Relaxed structures from a DFT study of an ordered alloy with Ga on 1 of 4 Al sites in AlN (P63mc); wurtzite structure, neutral Al3GaN4 cell of symmetry P3m1, Ga fills whole (0001) planes, in shear on (10-10) along [-12-10]

They can include metastable forms, forms that only their symmetry keeps from distorting, and reference structures, such as a clean host or a free molecule. Many lattices were held, and may come from another functional.

The crystal with its guest (Al3GaN4), relaxed in r2SCAN with the lattice free:
{"group": "P3m1", "cell": {"a": 3.125, "c": 10.074}, "sites": [["Al", "1a", 0, 0, 0.2526], ["Al", "1a", 0, 0, 0.7453], ["Al", "1c", "2/3", "1/3", 0.4992], ["Ga", "1c", "2/3", "1/3", 0.9999], ["N", "1a", 0, 0, 0.4409], ["N", "1a", 0, 0, 0.9334], ["N", "1c", "2/3", "1/3", 0.1954], ["N", "1c", "2/3", "1/3", 0.6873]]}

The crystal with its guest (3 Al, 1 Ga and 4 N atoms), relaxed in r2SCAN with its shear strain held at 1.4% and its other strains free:
8
Lattice="-1.5242 0 2.7063 3.1241 0 0 -0.0011 10.0732 0" pbc="T T T"
N 1.581 1.968 0.902
Al 1.576 5.028 0.902
N 1.582 6.923 0.902
Ga 1.576 10.072 0.903
Al 0.023 2.545 1.804
N 0.018 4.441 1.804
Al 0.023 7.508 1.804
N 0.016 9.403 1.805

The crystal with its guest (3 Al, 1 Ga and 4 N atoms), relaxed in r2SCAN with its shear strain held at 3.5% and its other strains free:
8
Lattice="-1.4659 0 2.7089 3.1212 0 0 -0.0036 10.0706 0" pbc="T T T"
N 1.608 1.968 0.9
Al 1.596 5.027 0.902
N 1.608 6.922 0.9
Ga 1.595 10.069 0.904
Al 0.056 2.544 1.806
N 0.044 4.44 1.807
Al 0.057 7.506 1.806
N 0.04 9.4 1.81

The crystal with its guest (3 Al, 1 Ga and 4 N atoms), relaxed in r2SCAN with its shear strain held at 7% and its other strains free:
8
Lattice="-1.366 0.0009 2.7174 3.1108 0 0 -0.0088 10.0623 0" pbc="T T T"
N 1.65 1.967 0.897
Al 1.624 5.023 0.903
N 1.65 6.917 0.896
Ga 1.624 10.06 0.904
Al 0.112 2.542 1.814
N 0.086 4.438 1.821
Al 0.112 7.5 1.813
N 0.079 9.393 1.821

The crystal with its guest (3 Al, 1 Ga and 4 N atoms), relaxed in r2SCAN with its shear strain held at 10.5% and its other strains free:
8
Lattice="-1.2635 0.0018 2.7302 3.0952 0 0 -0.0122 10.0483 0" pbc="T T T"
N 1.691 1.966 0.892
Al 1.654 5.015 0.905
N 1.691 6.908 0.889
Ga 1.647 10.046 0.904
Al 0.169 2.539 1.827
N 0.132 4.433 1.839
Al 0.169 7.489 1.823
N 0.116 9.382 1.84

The crystal with its guest (3 Al, 1 Ga and 4 N atoms), relaxed in r2SCAN with its shear strain held at 14% and its other strains free:
8
Lattice="-1.1581 0.0033 2.7459 3.0739 0 0 -0.0199 10.0265 0" pbc="T T T"
N 1.727 1.964 0.884
Al 1.674 5.003 0.909
N 1.726 6.894 0.879
Ga 1.669 10.023 0.904
Al 0.223 2.533 1.841
Al 0.223 7.472 1.835
N 0.171 4.426 1.866
N 0.154 9.363 1.864

The crystal with its guest (3 Al, 1 Ga and 4 N atoms), relaxed in r2SCAN with its shear strain held at 17.5% and its other strains free:
8
Lattice="-1.0511 0.004 2.7633 3.0493 0 0 -0.0254 9.9958 0" pbc="T T T"
N 1.763 1.961 0.873
Al 1.698 4.987 0.907
N 1.762 6.876 0.866
Ga 1.69 9.991 0.911
Al 0.277 7.447 1.849
Al 0.277 2.524 1.857
N 0.213 4.415 1.892
N 0.193 9.337 1.898

The crystal with its guest (3 Al, 1 Ga and 4 N atoms), relaxed in r2SCAN with its shear strain held at 21% and its other strains free:
8
Lattice="-0.9425 0.0063 2.7804 3.0215 0 0 -0.0287 9.9588 0" pbc="T T T"
N 1.798 1.958 0.863
Al 1.721 4.966 0.906
N 1.797 6.853 0.852
Ga 1.711 9.952 0.908
Al 0.332 2.514 1.878
N 0.255 4.403 1.923
Al 0.332 7.417 1.866
N 0.234 9.306 1.927

The crystal with its guest (3 Al, 1 Ga and 4 N atoms), relaxed in r2SCAN with its shear strain held at 28% and its other strains free:
8
Lattice="-0.7211 0.0057 2.8086 2.9575 0 0 -0.0395 9.8555 0" pbc="T T T"
N 1.863 1.951 0.833
N 1.859 6.789 0.819
Al 1.774 4.904 0.891
Ga 1.753 9.84 0.898
Al 0.429 2.481 1.92
Al 0.427 7.328 1.905
N 0.341 4.368 1.981
N 0.312 9.217 1.988

The crystal with its guest (3 Al, 1 Ga and 4 N atoms), relaxed in r2SCAN with its shear strain held at 26.25% and its other strains free:
8
Lattice="-0.7769 0.0073 2.8024 2.9745 0 0 -0.0336 9.8867 0" pbc="T T T"
N 1.847 1.953 0.84
N 1.848 6.809 0.829
Al 1.761 4.924 0.897
Ga 1.745 9.874 0.903
Al 0.406 2.493 1.907
Al 0.408 7.355 1.895
N 0.32 4.38 1.966
N 0.296 9.244 1.974

The crystal with its guest (3 Al, 1 Ga and 4 N atoms), relaxed in r2SCAN with its shear strain held at 24.5% and its other strains free:
8
Lattice="-0.8322 0.0066 2.7962 2.9902 0 0 -0.0328 9.9133 0" pbc="T T T"
N 1.831 1.955 0.848
N 1.83 6.825 0.836
Al 1.747 4.939 0.902
Ga 1.731 9.903 0.905
Al 0.382 2.5 1.898
Al 0.383 7.378 1.885
N 0.299 4.388 1.953
N 0.273 9.266 1.959

The crystal with its guest (Al3GaN4), relaxed in PBEsol with the lattice free:
{"group": "P3m1", "cell": {"a": 3.131, "c": 10.087}, "sites": [["Al", "1a", 0, 0, 0.2523], ["Al", "1a", 0, 0, 0.7455], ["Al", "1c", "2/3", "1/3", 0.4991], ["Ga", "1c", "2/3", "1/3", 0], ["N", "1a", 0, 0, 0.4408], ["N", "1a", 0, 0, 0.934], ["N", "1c", "2/3", "1/3", 0.1949], ["N", "1c", "2/3", "1/3", 0.6875]]}

The crystal with its guest (3 Al, 1 Ga and 4 N atoms), relaxed in PBEsol with its shear strain held at 1.4% and its other strains free:
8
Lattice="-1.5274 0.0001 2.7122 3.1307 0 0 -0.0016 10.0863 0" pbc="T T T"
Ga 1.581 0 0.904
N 1.585 1.966 0.904
Al 1.579 5.034 0.904
N 1.585 6.934 0.904
Al 0.022 2.544 1.808
N 0.017 4.446 1.809
Al 0.023 7.519 1.808
N 0.016 9.421 1.808

The crystal with its guest (3 Al, 1 Ga and 4 N atoms), relaxed in PBEsol with its shear strain held at 3.5% and its other strains free:
8
Lattice="-1.4688 0.0002 2.7148 3.1274 0 0 -0.0047 10.0838 0" pbc="T T T"
Ga 1.602 0 0.904
N 1.612 1.966 0.903
Al 1.599 5.032 0.904
N 1.612 6.932 0.902
Al 0.056 2.544 1.811
N 0.043 4.445 1.812
Al 0.056 7.517 1.81
N 0.039 9.418 1.813

The crystal with its guest (3 Al, 1 Ga and 4 N atoms), relaxed in PBEsol with its shear strain held at 7% and its other strains free:
8
Lattice="-1.3686 0.0011 2.7236 3.1167 0 0 -0.0099 10.0749 0" pbc="T T T"
N 1.654 1.966 0.899
Al 1.628 5.028 0.906
N 1.654 6.927 0.897
Ga 1.625 10.074 0.906
Al 0.111 2.542 1.819
N 0.085 4.442 1.826
Al 0.112 7.511 1.816
N 0.077 9.411 1.826

The crystal with its guest (3 Al, 1 Ga and 4 N atoms), relaxed in PBEsol with its shear strain held at 10.5% and its other strains free:
8
Lattice="-1.2654 0.0022 2.7363 3.1003 0 0 -0.0154 10.0595 0" pbc="T T T"
N 1.694 1.964 0.893
Al 1.654 5.02 0.907
N 1.694 6.918 0.889
Ga 1.649 10.058 0.908
Al 0.166 2.538 1.83
N 0.127 4.437 1.845
Al 0.167 7.498 1.827
N 0.114 9.398 1.846

The crystal with its guest (3 Al, 1 Ga and 4 N atoms), relaxed in PBEsol with its shear strain held at 14% and its other strains free:
8
Lattice="-1.1594 0.0037 2.7526 3.0781 0 0 -0.023 10.0369 0" pbc="T T T"
N 1.731 1.963 0.884
Al 1.677 5.007 0.908
N 1.731 6.904 0.878
Ga 1.668 10.035 0.911
Al 0.221 2.532 1.846
Al 0.221 7.48 1.839
N 0.167 4.43 1.871
N 0.15 9.379 1.874

The crystal with its guest (3 Al, 1 Ga and 4 N atoms), relaxed in PBEsol with its shear strain held at 17.5% and its other strains free:
8
Lattice="-1.0516 0.0057 2.77 3.0523 0 0 -0.0302 10.0057 0" pbc="T T T"
N 1.767 1.961 0.874
Al 1.7 4.99 0.909
N 1.766 6.885 0.864
Ga 1.685 10.002 0.911
Al 0.274 2.525 1.864
N 0.208 4.421 1.901
Al 0.274 7.455 1.854
N 0.186 9.352 1.903

The crystal with its guest (3 Al, 1 Ga and 4 N atoms), relaxed in PBEsol with its shear strain held at 21% and its other strains free:
8
Lattice="-0.9422 0.0073 2.7871 3.0233 0 0 -0.0351 9.9657 0" pbc="T T T"
N 1.801 6.86 0.848
N 1.802 1.958 0.862
Al 1.724 4.967 0.907
Ga 1.704 9.96 0.911
Al 0.327 2.513 1.884
N 0.25 4.407 1.932
Al 0.327 7.423 1.87
N 0.223 9.318 1.935

The crystal with its guest (3 Al, 1 Ga and 4 N atoms), relaxed in PBEsol with its shear strain held at 24.5% and its other strains free:
8
Lattice="-0.8319 0.0082 2.802 2.9926 0 0 -0.041 9.9145 0" pbc="T T T"
N 1.835 1.954 0.848
N 1.834 6.829 0.832
Al 1.748 4.937 0.899
Ga 1.726 9.905 0.908
Al 0.376 2.498 1.905
Al 0.376 7.379 1.889
N 0.289 4.391 1.96
N 0.264 9.274 1.967

The crystal with its guest (3 Al, 1 Ga and 4 N atoms), relaxed in PBEsol with its shear strain held at 28% and its other strains free:
8
Lattice="-0.72 0.0091 2.8152 2.9586 0 0 -0.0393 9.8492 0" pbc="T T T"
N 1.868 1.951 0.832
N 1.87 6.789 0.816
Al 1.781 4.898 0.889
Ga 1.754 9.834 0.897
Al 0.423 2.477 1.93
Al 0.426 7.322 1.913
N 0.336 4.371 1.99
N 0.31 9.218 1.994

The crystal with its guest (3 Al, 1 Ga and 4 N atoms), relaxed in PBEsol with its shear strain held at 26.25% and its other strains free:
8
Lattice="-0.7756 0.0088 2.8098 2.9749 0 0 -0.0423 9.8851 0" pbc="T T T"
N 1.85 1.953 0.839
N 1.85 6.811 0.824
Al 1.763 4.92 0.897
Ga 1.736 9.873 0.903
Al 0.399 2.489 1.917
Al 0.401 7.354 1.9
N 0.313 4.381 1.978
N 0.284 9.249 1.981

The crystal with its guest (3 Al, 1 Ga and 4 N atoms), relaxed in PBEsol with its shear strain held at 23.26% and its other strains free:
8
Lattice="-0.8707 0.008 2.7977 3.003 0 0 -0.0411 9.934 0" pbc="T T T"
N 1.821 6.841 0.838
N 1.822 1.956 0.852
Al 1.738 4.949 0.903
Ga 1.715 9.926 0.909
Al 0.358 2.504 1.898
Al 0.358 7.395 1.883
N 0.275 4.397 1.951
N 0.247 9.291 1.956

The crystal with its guest (Al3GaN4), relaxed in RPBE with the lattice free:
{"group": "P3m1", "cell": {"a": 3.169, "c": 10.224}, "sites": [["Al", "1a", 0, 0, 0.253], ["Al", "1a", 0, 0, 0.745], ["Al", "1c", "2/3", "1/3", 0.4992], ["Ga", "1c", "2/3", "1/3", 0.9999], ["N", "1a", 0, 0, 0.441], ["N", "1a", 0, 0, 0.9329], ["N", "1c", "2/3", "1/3", 0.1959], ["N", "1c", "2/3", "1/3", 0.6871]]}

The crystal with its guest (3 Al, 1 Ga and 4 N atoms), relaxed in RPBE with its shear strain held at 1.4% and its other strains free:
8
Lattice="-1.546 0.0001 2.7452 3.1688 0 0 -0.0014 10.2236 0" pbc="T T T"
N 1.604 2.003 0.915
Al 1.598 5.104 0.915
N 1.604 7.024 0.915
Ga 1.598 10.222 0.915
Al 0.023 2.587 1.83
N 0.018 4.509 1.831
Al 0.024 7.617 1.83
N 0.016 9.537 1.83

The crystal with its guest (3 Al, 1 Ga and 4 N atoms), relaxed in RPBE with its shear strain held at 3.5% and its other strains free:
8
Lattice="-1.4868 0.0002 2.7477 3.1656 0 0 -0.0038 10.2214 0" pbc="T T T"
N 1.631 2.002 0.914
Al 1.617 5.103 0.916
N 1.631 7.023 0.913
Ga 1.617 10.22 0.915
Al 0.058 2.586 1.832
N 0.044 4.508 1.834
Al 0.058 7.615 1.832
N 0.04 9.536 1.834

The crystal with its guest (3 Al, 1 Ga and 4 N atoms), relaxed in RPBE with its shear strain held at 7% and its other strains free:
8
Lattice="-1.3856 0.001 2.7562 3.1555 0 0 -0.0079 10.2137 0" pbc="T T T"
N 1.674 2.002 0.91
Al 1.647 5.099 0.917
N 1.674 7.018 0.908
Ga 1.645 10.212 0.917
Al 0.116 2.585 1.84
N 0.088 4.506 1.847
Al 0.116 7.609 1.838
N 0.08 9.529 1.847

The crystal with its guest (3 Al, 1 Ga and 4 N atoms), relaxed in RPBE with its shear strain held at 10.5% and its other strains free:
8
Lattice="-1.2817 0.002 2.7687 3.1398 0 0 -0.0125 10.2001 0" pbc="T T T"
N 1.715 2 0.904
Al 1.673 5.092 0.918
N 1.715 7.01 0.901
Ga 1.671 10.198 0.919
Al 0.174 7.599 1.848
Al 0.173 2.582 1.851
N 0.131 4.501 1.865
N 0.12 9.517 1.867

The crystal with its guest (3 Al, 1 Ga and 4 N atoms), relaxed in RPBE with its shear strain held at 14% and its other strains free:
8
Lattice="-1.1749 0.0032 2.7845 3.1184 0 0 -0.0202 10.1806 0" pbc="T T T"
N 1.752 1.998 0.896
Al 1.696 5.081 0.92
N 1.751 6.997 0.891
Ga 1.69 10.178 0.922
Al 0.229 2.577 1.865
N 0.173 4.495 1.891
Al 0.229 7.584 1.86
N 0.156 9.501 1.893

The crystal with its guest (3 Al, 1 Ga and 4 N atoms), relaxed in RPBE with its shear strain held at 17.5% and its other strains free:
8
Lattice="-1.0665 0.0046 2.8019 3.0935 0 0 -0.0253 10.1532 0" pbc="T T T"
N 1.789 1.996 0.887
Al 1.72 5.066 0.922
N 1.788 6.98 0.878
Ga 1.71 10.15 0.923
Al 0.285 2.57 1.883
N 0.217 4.485 1.92
Al 0.286 7.562 1.874
N 0.195 9.477 1.922

The crystal with its guest (3 Al, 1 Ga and 4 N atoms), relaxed in RPBE with its shear strain held at 21% and its other strains free:
8
Lattice="-0.9565 0.0066 2.8187 3.0657 0 0 -0.0286 10.1197 0" pbc="T T T"
N 1.825 1.994 0.875
Al 1.743 5.048 0.92
N 1.824 6.959 0.863
Ga 1.732 10.115 0.924
Al 0.34 2.562 1.902
N 0.259 4.474 1.948
Al 0.341 7.535 1.889
N 0.237 9.448 1.954

The crystal with its guest (3 Al, 1 Ga and 4 N atoms), relaxed in RPBE with its shear strain held at 28% and its other strains free:
8
Lattice="-0.7325 0.007 2.8473 3.002 0 0 -0.0388 10.0249 0" pbc="T T T"
N 1.888 1.986 0.844
N 1.89 6.9 0.832
Al 1.796 4.993 0.908
Ga 1.774 10.013 0.912
Al 0.438 2.532 1.942
Al 0.441 7.454 1.929
N 0.347 4.442 2.008
N 0.319 9.366 2.013

The crystal with its guest (3 Al, 1 Ga and 4 N atoms), relaxed in RPBE with its shear strain held at 24.5% and its other strains free:
8
Lattice="-0.8448 0.0077 2.8349 3.0344 0 0 -0.0355 10.0777 0" pbc="T T T"
N 1.856 6.933 0.848
N 1.857 1.99 0.861
Al 1.767 5.024 0.916
Ga 1.75 10.07 0.92
Al 0.39 2.55 1.922
Al 0.392 7.5 1.908
N 0.302 4.46 1.98
N 0.276 9.412 1.985
